Relaxed surfaces of HfS2As2 (P-3m1)

Miller indices refer to the conventional cell with roughly a = 3.6 Å, c = 10.3 Å. A slab's termination, or an adsorbate's site, needn't be the most stable one. Unless it was free, the lattice is the bulk crystal's, which may come from another functional.

A (0001) slab (2 As, 1 Hf and 2 S atoms), relaxed in r2SCAN+rVV10 with the first atom held:
5
Lattice="3.6034 0 0 -1.8017 3.1206 0 0 0 22.3839" pbc="T T F"
S 0 2.08 10.407
S 1.802 1.04 7.504
Hf 0 0 8.953
As 1.802 1.04 13.552
As 0 2.08 14.914
